Relaxed structures from a DFT study of Al(CH3CH(CH2)CH3)2 adsorbed on Al-terminated γ-TiAl(110)

They can include metastable forms and reference structures, such as a clean host or a free molecule. Learned potentials proposed many of the starting structures, and made any amorphous part.

A slab (Al49C8H18Ti36), relaxed in rev-vdW-DF2 with the first 48 atoms held:
111
Lattice="12.1905 0 0 -4.0635 11.2331 0 0 0 27.5" pbc="T T F"
Al 0 1.404 6
Al 4.064 1.404 6
Al 8.127 1.404 6
Al 0 4.212 6
Al 4.064 4.212 6
Al 8.127 4.212 6
Al 0 7.021 6
Al 4.064 7.021 6
Al 8.127 7.021 6
Al 0 9.829 6
Al 4.064 9.829 6
Al 8.127 9.829 6
Ti 2.032 0 7.404
Ti 6.095 0 7.404
Ti 10.159 0 7.404
Ti 2.032 2.808 7.404
Ti 6.095 2.808 7.404
Ti 10.159 2.808 7.404
Ti -2.032 5.617 7.404
Ti 2.032 5.617 7.404
Ti 6.095 5.617 7.404
Ti -2.032 8.425 7.404
Ti 2.032 8.425 7.404
Ti 6.095 8.425 7.404
Al 0 1.404 8.808
Al 4.064 1.404 8.808
Al 8.127 1.404 8.808
Al 0 4.212 8.808
Al 4.064 4.212 8.808
Al 8.127 4.212 8.808
Al 0 7.021 8.808
Al 4.064 7.021 8.808
Al 8.127 7.021 8.808
Al 0 9.829 8.808
Al 4.064 9.829 8.808
Al 8.127 9.829 8.808
Ti 2.032 0 10.212
Ti 6.095 0 10.212
Ti 10.159 0 10.212
Ti 2.032 2.808 10.212
Ti 6.095 2.808 10.212
Ti 10.159 2.808 10.212
Ti -2.032 5.617 10.212
Ti 2.032 5.617 10.212
Ti 6.095 5.617 10.212
Ti -2.032 8.425 10.212
Ti 2.032 8.425 10.212
Ti 6.095 8.425 10.212
Al 0.008 1.435 11.646
Al 4.062 1.391 11.623
Al 8.121 1.393 11.634
Al 4.075 4.215 11.637
Al 8.114 4.192 11.615
Al -0.005 7.002 11.645
Al 4.07 7.033 11.626
Al 8.122 7.029 11.608
Al -0.005 9.81 11.639
Al 4.06 9.823 11.64
Al 8.131 9.856 11.623
Al 0.011 4.223 11.663
Ti 2.025 0.031 13.042
Ti 10.172 0.025 13.047
Ti 6.075 2.787 13.016
Ti 6.131 5.62 12.99
Ti 10.049 5.598 13.037
Ti -2.084 8.429 13.023
Ti 6.15 8.458 13.023
Ti 2.022 11.189 13.043
Ti 2.104 2.846 13.098
Ti 10.117 2.824 13.074
Ti 2.122 5.616 13.057
Ti 2.015 8.377 13.093
Al -0.156 7.02 14.333
Al 4.21 7.056 14.33
Al 4.083 1.362 14.351
Al 8.089 1.39 14.365
Al 0.011 1.452 14.37
Al 8.049 4.196 14.371
Al -0.053 4.251 14.364
Al 8.098 7.026 14.361
Al -0.039 9.805 14.362
Al 4.089 9.821 14.353
Al 8.132 9.863 14.364
Al 4.255 4.223 14.73
Al 2.017 5.97 15.607
H 4.426 1.833 16.62
H 2.105 2.801 16.738
C 4.606 3.99 16.729
H 5.707 4.104 16.772
H 2.106 8.556 17.036
H 4.344 7.393 17.171
H 4.199 4.815 17.34
C 4.197 2.652 17.354
C 1.742 6.468 17.513
C 2.698 2.587 17.643
H 0.646 6.463 17.663
C 2.314 7.856 17.871
H 2.401 1.592 18.011
C 3.83 7.794 18.062
H 2.145 5.704 18.2
H 4.253 8.791 18.262
H 6.093 2.299 18.378
H 2.424 3.328 18.412
C 5.016 2.32 18.606
H 4.087 7.137 18.91
H 4.733 1.34 19.024
H 0.552 8.523 18.976
C 1.639 8.429 19.122
H 4.851 3.084 19.383
H 2.037 9.426 19.369
H 1.807 7.771 19.989

A slab (Al49C8H18Ti36), relaxed in rev-vdW-DF2 with the first 48 atoms held:
111
Lattice="12.1905 0 0 -4.0635 11.2331 0 0 0 27.5" pbc="T T F"
Al 0 1.404 6
Al 4.064 1.404 6
Al 8.127 1.404 6
Al 0 4.212 6
Al 4.064 4.212 6
Al 8.127 4.212 6
Al 0 7.021 6
Al 4.064 7.021 6
Al 8.127 7.021 6
Al 0 9.829 6
Al 4.064 9.829 6
Al 8.127 9.829 6
Ti 2.032 0 7.404
Ti 6.095 0 7.404
Ti 10.159 0 7.404
Ti 2.032 2.808 7.404
Ti 6.095 2.808 7.404
Ti 10.159 2.808 7.404
Ti -2.032 5.617 7.404
Ti 2.032 5.617 7.404
Ti 6.095 5.617 7.404
Ti -2.032 8.425 7.404
Ti 2.032 8.425 7.404
Ti 6.095 8.425 7.404
Al 0 1.404 8.808
Al 4.064 1.404 8.808
Al 8.127 1.404 8.808
Al 0 4.212 8.808
Al 4.064 4.212 8.808
Al 8.127 4.212 8.808
Al 0 7.021 8.808
Al 4.064 7.021 8.808
Al 8.127 7.021 8.808
Al 0 9.829 8.808
Al 4.064 9.829 8.808
Al 8.127 9.829 8.808
Ti 2.032 0 10.212
Ti 6.095 0 10.212
Ti 10.159 0 10.212
Ti 2.032 2.808 10.212
Ti 6.095 2.808 10.212
Ti 10.159 2.808 10.212
Ti -2.032 5.617 10.212
Ti 2.032 5.617 10.212
Ti 6.095 5.617 10.212
Ti -2.032 8.425 10.212
Ti 2.032 8.425 10.212
Ti 6.095 8.425 10.212
Al -0.001 1.397 11.635
Al 4.068 1.416 11.64
Al 8.126 1.405 11.628
Al -0.003 4.199 11.628
Al 4.07 4.215 11.649
Al 8.13 4.217 11.643
Al -0.001 7.026 11.623
Al 4.059 7.014 11.629
Al 8.125 7.016 11.636
Al 0.001 9.838 11.632
Al 4.059 9.824 11.637
Al 8.128 9.824 11.635
Ti 2.035 0.003 13.047
Ti 6.092 0.019 13.044
Ti -1.991 5.609 13.028
Ti 1.982 5.611 13.04
Ti -2.012 8.425 13.046
Ti 2.011 8.426 13.038
Ti 6.08 8.407 13.047
Ti 6.097 11.209 13.042
Ti 2.019 2.808 13.057
Ti 6.115 2.838 13.085
Ti 10.153 2.798 13.053
Ti 6.117 5.612 13.083
Al 8.148 1.374 14.336
Al 4.006 7.014 14.324
Al 8.184 7.019 14.342
Al -0.009 1.39 14.366
Al 4.06 1.417 14.375
Al -0.019 4.198 14.377
Al 4.004 4.225 14.376
Al -0.002 7.023 14.368
Al 0.002 9.841 14.364
Al 4.046 9.816 14.359
Al 8.137 9.815 14.357
Al 8.256 4.189 14.495
Al 6.321 5.328 15.794
H 7.362 2.062 16.531
H 8.983 4.072 16.533
H 5.939 8.263 16.492
C 7.894 4.138 16.761
H 4.388 6.311 17.169
H 5.304 3.186 17.346
C 5.485 6.319 17.329
H 8.108 7.332 17.309
C 7.463 2.791 17.369
H 7.905 4.919 17.547
C 5.963 7.775 17.489
H 9.493 2.123 17.809
C 6.091 2.847 18.042
C 7.406 7.841 17.994
H 4.002 8.579 18.013
H 7.749 8.883 18.092
C 8.525 2.236 18.322
H 5.649 5.773 18.277
H 5.797 1.852 18.407
C 5.033 8.579 18.402
H 5.365 9.627 18.487
H 8.231 1.25 18.716
H 6.101 3.536 18.902
H 7.497 7.359 18.982
H 8.673 2.916 19.177
H 5.009 8.146 19.416

A slab (Al49C8H18Ti36), relaxed in rev-vdW-DF2 with the first 48 atoms held:
111
Lattice="12.1905 0 0 -4.0635 11.2331 0 0 0 27.5" pbc="T T F"
Al 0 1.404 6
Al 4.064 1.404 6
Al 8.127 1.404 6
Al 0 4.212 6
Al 4.064 4.212 6
Al 8.127 4.212 6
Al 0 7.021 6
Al 4.064 7.021 6
Al 8.127 7.021 6
Al 0 9.829 6
Al 4.064 9.829 6
Al 8.127 9.829 6
Ti 2.032 0 7.404
Ti 6.095 0 7.404
Ti 10.159 0 7.404
Ti 2.032 2.808 7.404
Ti 6.095 2.808 7.404
Ti 10.159 2.808 7.404
Ti -2.032 5.617 7.404
Ti 2.032 5.617 7.404
Ti 6.095 5.617 7.404
Ti -2.032 8.425 7.404
Ti 2.032 8.425 7.404
Ti 6.095 8.425 7.404
Al 0 1.404 8.808
Al 4.064 1.404 8.808
Al 8.127 1.404 8.808
Al 0 4.212 8.808
Al 4.064 4.212 8.808
Al 8.127 4.212 8.808
Al 0 7.021 8.808
Al 4.064 7.021 8.808
Al 8.127 7.021 8.808
Al 0 9.829 8.808
Al 4.064 9.829 8.808
Al 8.127 9.829 8.808
Ti 2.032 0 10.212
Ti 6.095 0 10.212
Ti 10.159 0 10.212
Ti 2.032 2.808 10.212
Ti 6.095 2.808 10.212
Ti 10.159 2.808 10.212
Ti -2.032 5.617 10.212
Ti 2.032 5.617 10.212
Ti 6.095 5.617 10.212
Ti -2.032 8.425 10.212
Ti 2.032 8.425 10.212
Ti 6.095 8.425 10.212
Al 0.007 1.416 11.631
Al 4.059 1.413 11.608
Al 8.122 1.385 11.641
Al -0.004 4.204 11.642
Al 4.067 4.238 11.623
Al 8.122 4.196 11.638
Al -0.006 7.008 11.633
Al 8.126 7.009 11.623
Al 4.071 7.05 11.647
Al -0.012 9.809 11.614
Al 8.139 9.832 11.64
Al 4.074 9.838 11.658
Ti 2.071 0.004 12.992
Ti 2.087 2.838 13.029
Ti 6.048 2.813 13.021
Ti 2.043 5.637 13.048
Ti 6.09 5.648 13.042
Ti 10.15 5.573 13.043
Ti -2.048 8.404 13.015
Ti 1.926 11.213 13.031
Ti 10.135 2.761 13.088
Ti 1.988 8.436 13.069
Ti 6.166 8.462 13.1
Ti 6.177 11.23 13.056
Al 0.14 1.437 14.341
Al 7.972 1.4 14.33
Al 8.147 6.98 14.349
Al 4.043 1.408 14.361
Al 0.021 4.2 14.356
Al 4.072 4.245 14.364
Al 8.089 4.189 14.361
Al -0.037 7.005 14.364
Al 4.073 7.067 14.37
Al -0.071 9.811 14.37
Al 4.006 9.861 14.353
Al 8.32 9.838 14.728
Al 10.14 0.32 15.608
H 8.538 7.464 16.637
C 8.701 9.621 16.724
H -2.39 9.737 16.747
H 6.207 8.417 16.769
H 7.801 1.407 17.187
H 3.803 10.118 17.173
H 8.302 10.452 17.335
C 8.307 8.286 17.366
C 9.858 0.799 17.516
H 10.323 1.799 17.612
C 6.811 8.212 17.669
C 8.385 0.865 17.963
H 6.524 7.218 18.047
C 3.717 10.702 18.107
H 10.424 0.134 18.192
H -1.978 7.957 18.378
H 6.541 8.957 18.435
H 2.649 10.749 18.367
C 9.138 7.973 18.614
H 4.238 10.134 18.895
H 8.865 6.997 19.046
H 8.617 2.681 19.156
C 8.234 1.655 19.267
H 8.974 8.745 19.384
H 7.18 1.715 19.581
H 8.803 1.169 20.078

A slab (Al49C8H18Ti36), relaxed in rev-vdW-DF2 with the first 48 atoms held:
111
Lattice="12.1905 0 0 -4.0635 11.2331 0 0 0 27.5" pbc="T T F"
Al 0 1.404 6
Al 4.064 1.404 6
Al 8.127 1.404 6
Al 0 4.212 6
Al 4.064 4.212 6
Al 8.127 4.212 6
Al 0 7.021 6
Al 4.064 7.021 6
Al 8.127 7.021 6
Al 0 9.829 6
Al 4.064 9.829 6
Al 8.127 9.829 6
Ti 2.032 0 7.404
Ti 6.095 0 7.404
Ti 10.159 0 7.404
Ti 2.032 2.808 7.404
Ti 6.095 2.808 7.404
Ti 10.159 2.808 7.404
Ti -2.032 5.617 7.404
Ti 2.032 5.617 7.404
Ti 6.095 5.617 7.404
Ti -2.032 8.425 7.404
Ti 2.032 8.425 7.404
Ti 6.095 8.425 7.404
Al 0 1.404 8.808
Al 4.064 1.404 8.808
Al 8.127 1.404 8.808
Al 0 4.212 8.808
Al 4.064 4.212 8.808
Al 8.127 4.212 8.808
Al 0 7.021 8.808
Al 4.064 7.021 8.808
Al 8.127 7.021 8.808
Al 0 9.829 8.808
Al 4.064 9.829 8.808
Al 8.127 9.829 8.808
Ti 2.032 0 10.212
Ti 6.095 0 10.212
Ti 10.159 0 10.212
Ti 2.032 2.808 10.212
Ti 6.095 2.808 10.212
Ti 10.159 2.808 10.212
Ti -2.032 5.617 10.212
Ti 2.032 5.617 10.212
Ti 6.095 5.617 10.212
Ti -2.032 8.425 10.212
Ti 2.032 8.425 10.212
Ti 6.095 8.425 10.212
Al -0.008 1.387 11.64
Al 4.068 1.418 11.621
Al 8.135 1.408 11.642
Al -0.005 4.201 11.633
Al 4.069 4.212 11.62
Al 8.127 4.229 11.649
Al 0.007 7.001 11.615
Al 4.056 7.022 11.64
Al 0.007 9.835 11.608
Al 4.059 9.839 11.626
Al 8.127 9.812 11.645
Al 8.119 7.03 11.661
Ti 6.059 0.029 13.019
Ti 2.025 2.799 13.026
Ti 6.104 2.839 13.045
Ti 2.043 5.603 13.018
Ti -1.925 8.407 13.036
Ti 1.996 8.424 12.99
Ti -1.986 11.23 13.023
Ti 10.161 2.792 13.063
Ti -2.005 5.623 13.07
Ti 6.05 5.651 13.097
Ti 6.01 8.424 13.057
Ti 6.099 11.192 13.094
Al 4.044 4.185 14.34
Al 8.272 9.826 14.33
Al 3.922 9.859 14.333
Al 0.028 1.382 14.365
Al 4.066 1.418 14.352
Al 8.104 1.403 14.362
Al 0.028 4.203 14.366
Al 8.128 4.237 14.379
Al 0.065 7.005 14.37
Al 8.187 7.055 14.366
Al 0.034 9.835 14.36
Al 3.875 7.028 14.729
Al 6.108 8.751 15.61
H 3.717 4.634 16.628
H 6.038 5.613 16.738
C 3.529 6.791 16.729
H 2.428 6.894 16.769
H 10.137 0.098 17.091
H 3.81 10.213 17.174
H 3.927 7.62 17.341
C 3.947 5.457 17.358
C 6.393 9.226 17.52
C 5.447 5.397 17.644
H 7.489 9.203 17.669
C 5.843 10.615 17.906
H 5.747 4.403 18.011
C 4.324 10.579 18.082
H 5.98 8.456 18.194
H 7.984 0.345 18.306
H 2.056 5.099 18.389
H 5.719 6.138 18.414
C 3.133 5.128 18.614
H 4.045 9.904 18.909
H 3.424 4.154 19.039
H 7.606 11.22 19.046
C 6.516 11.141 19.178
H 3.296 5.899 19.385
H 10.196 0.904 19.451
H 6.328 10.461 20.025

A slab (Al49C8H18Ti36), relaxed in rev-vdW-DF2 with the first 48 atoms held:
111
Lattice="12.1905 0 0 -4.0635 11.2331 0 0 0 27.5" pbc="T T F"
Al 0 1.404 6
Al 4.064 1.404 6
Al 8.127 1.404 6
Al 0 4.212 6
Al 4.064 4.212 6
Al 8.127 4.212 6
Al 0 7.021 6
Al 4.064 7.021 6
Al 8.127 7.021 6
Al 0 9.829 6
Al 4.064 9.829 6
Al 8.127 9.829 6
Ti 2.032 0 7.404
Ti 6.095 0 7.404
Ti 10.159 0 7.404
Ti 2.032 2.808 7.404
Ti 6.095 2.808 7.404
Ti 10.159 2.808 7.404
Ti -2.032 5.617 7.404
Ti 2.032 5.617 7.404
Ti 6.095 5.617 7.404
Ti -2.032 8.425 7.404
Ti 2.032 8.425 7.404
Ti 6.095 8.425 7.404
Al 0 1.404 8.808
Al 4.064 1.404 8.808
Al 8.127 1.404 8.808
Al 0 4.212 8.808
Al 4.064 4.212 8.808
Al 8.127 4.212 8.808
Al 0 7.021 8.808
Al 4.064 7.021 8.808
Al 8.127 7.021 8.808
Al 0 9.829 8.808
Al 4.064 9.829 8.808
Al 8.127 9.829 8.808
Ti 2.032 0 10.212
Ti 6.095 0 10.212
Ti 10.159 0 10.212
Ti 2.032 2.808 10.212
Ti 6.095 2.808 10.212
Ti 10.159 2.808 10.212
Ti -2.032 5.617 10.212
Ti 2.032 5.617 10.212
Ti 6.095 5.617 10.212
Ti -2.032 8.425 10.212
Ti 2.032 8.425 10.212
Ti 6.095 8.425 10.212
Al 0.007 1.403 11.646
Al 4.064 1.401 11.647
Al 8.124 1.414 11.626
Al 0.005 4.203 11.643
Al 4.059 4.21 11.631
Al 8.129 4.217 11.633
Al 0 7.019 11.638
Al 4.059 7.013 11.634
Al 8.13 7.027 11.634
Al -0.003 9.831 11.637
Al 4.06 9.822 11.623
Al 8.125 9.836 11.629
Ti 6.13 0.004 13.032
Ti 10.109 0.004 13.035
Ti 10.146 2.808 13.05
Ti -2.033 5.624 13.048
Ti 6.111 5.622 13.036
Ti -2.043 8.441 13.045
Ti 2.042 8.421 13.048
Ti 6.081 8.425 13.035
Ti 2.053 0.005 13.077
Ti 2.053 2.776 13.104
Ti 6.092 2.812 13.054
Ti 2.021 5.6 13.052
Al 4.081 4.244 14.331
Al 0.047 9.822 14.344
Al 8.075 9.838 14.322
Al -0.069 1.392 14.363
Al 8.118 1.414 14.37
Al -0.012 4.202 14.377
Al 8.124 4.218 14.366
Al 0.002 7.028 14.367
Al 4.063 7.017 14.355
Al 8.123 7.037 14.364
Al 4.063 9.822 14.362
Al 4.226 1.415 14.559
Al 2.235 0.277 15.751
H 4.368 2.454 16.532
H 1.769 10.902 16.678
C 3.745 1.563 16.766
H -3.524 10.06 16.963
H 2.823 2.067 17.138
H 6.488 1.213 17.258
H 0.209 1.984 17.298
C -2.672 10.657 17.355
C 5.852 0.355 17.538
H 11.147 0.755 17.597
H -1.958 9.899 17.731
C 4.451 0.83 17.928
C -0.187 1.282 18.054
H -0.202 11.172 18.206
H 2.274 11.069 18.379
C 0.877 0.285 18.518
H 1.725 0.863 18.93
H -0.571 1.885 18.891
H 5.15 2.628 18.936
C 4.533 1.742 19.16
H 7.598 10.047 19.291
H 3.539 2.096 19.472
C -3.735 10.641 19.65
H 4.992 1.218 20.013
H -2.971 9.939 20.014
H 12.177 0.016 20.502
